Relaxed crystal structures

Zr4Si5Se3 (P4mm), relaxed in r2SCAN:
{"group": "P4mm", "cell": {"a": 5.143, "c": 8.378}, "sites": [["Si", "4d", 0.2509, 0.2509, 0], ["Zr", "1a", 0, 0, 0.2514], ["Zr", "1b", 0.5, 0.5, 0.259], ["Zr", "2c", 0.5, 0, 0.7398], ["Si", "1a", 0, 0, 0.6714], ["Se", "1b", 0.5, 0.5, 0.6243], ["Se", "2c", 0.5, 0, 0.3834]]}

Zr13C8Se8 (R-3m), relaxed in r2SCAN:
{"group": "R-3m", "cell": {"a": 6.938, "c": 36.651}, "sites": [["Zr", "3a", 0, 0, 0], ["Zr", "3b", 0, 0, 0.5], ["Zr", "9d", 0.5, 0, 0.5], ["Zr", "6c", 0, 0, 0.0964], ["Zr", "18h", 0.4976, 0.5024, 0.0963], ["C", "6c", 0, 0, 0.2044], ["C", "18h", 0.5003, 0.4997, 0.2042], ["Se", "6c", 0, 0, 0.3809], ["Se", "18h", 0.4965, 0.5035, 0.3789]]}

Zr2Se (P4/nmm), relaxed in r2SCAN:
{"group": "P4/nmm", "origin": 2, "cell": {"a": 3.787, "c": 9.027}, "sites": [["Zr", "2c", 0.25, 0.25, 0.9343], ["Zr", "2c", 0.25, 0.25, 0.2873], ["Se", "2c", 0.25, 0.25, 0.6248]]}

HfZrSe (P4/nmm), relaxed in r2SCAN:
{"group": "P4/nmm", "origin": 2, "cell": {"a": 3.772, "c": 8.992}, "sites": [["Hf", "2c", 0.25, 0.25, 0.9352], ["Zr", "2c", 0.25, 0.25, 0.2798], ["Se", "2c", 0.25, 0.25, 0.6263]]}

ZrRuSe (P4/nmm), relaxed in r2SCAN:
{"group": "P4/nmm", "origin": 2, "cell": {"a": 3.614, "c": 8.702}, "sites": [["Ru", "2a", 0.75, 0.25, 0], ["Zr", "2c", 0.25, 0.25, 0.2571], ["Se", "2c", 0.25, 0.25, 0.6279]]}

HfZr3Se2 (P4mm), relaxed in r2SCAN:
{"group": "P4mm", "cell": {"a": 3.78, "c": 9.011}, "sites": [["Hf", "1a", 0, 0, 0.935], ["Zr", "1a", 0, 0, 0.284], ["Se", "1a", 0, 0, 0.627], ["Zr", "1b", 0.5, 0.5, 0.0656], ["Zr", "1b", 0.5, 0.5, 0.7173], ["Se", "1b", 0.5, 0.5, 0.3759]]}

Zr3Se (P4/nmm), relaxed in r2SCAN:
{"group": "P4/nmm", "origin": 2, "cell": {"a": 3.712, "c": 12.805}, "sites": [["Zr", "2c", 0.25, 0.25, 0.0584], ["Zr", "2c", 0.25, 0.25, 0.8122], ["Zr", "2c", 0.25, 0.25, 0.3423], ["Se", "2c", 0.25, 0.25, 0.5902]]}

Zr5Si6Se4 (P4/n), relaxed in r2SCAN:
{"group": "P4/n", "origin": 2, "cell": {"a": 8.138, "c": 8.408}, "sites": [["Si", "2a", 0.25, 0.75, 0], ["Si", "8g", 0.4502, 0.3503, -0.0034], ["Zr", "2c", 0.25, 0.25, 0.2489], ["Zr", "8g", 0.6501, 0.4478, 0.2583], ["Si", "2c", 0.25, 0.25, 0.6783], ["Se", "8g", 0.6523, 0.4574, 0.6202]]}
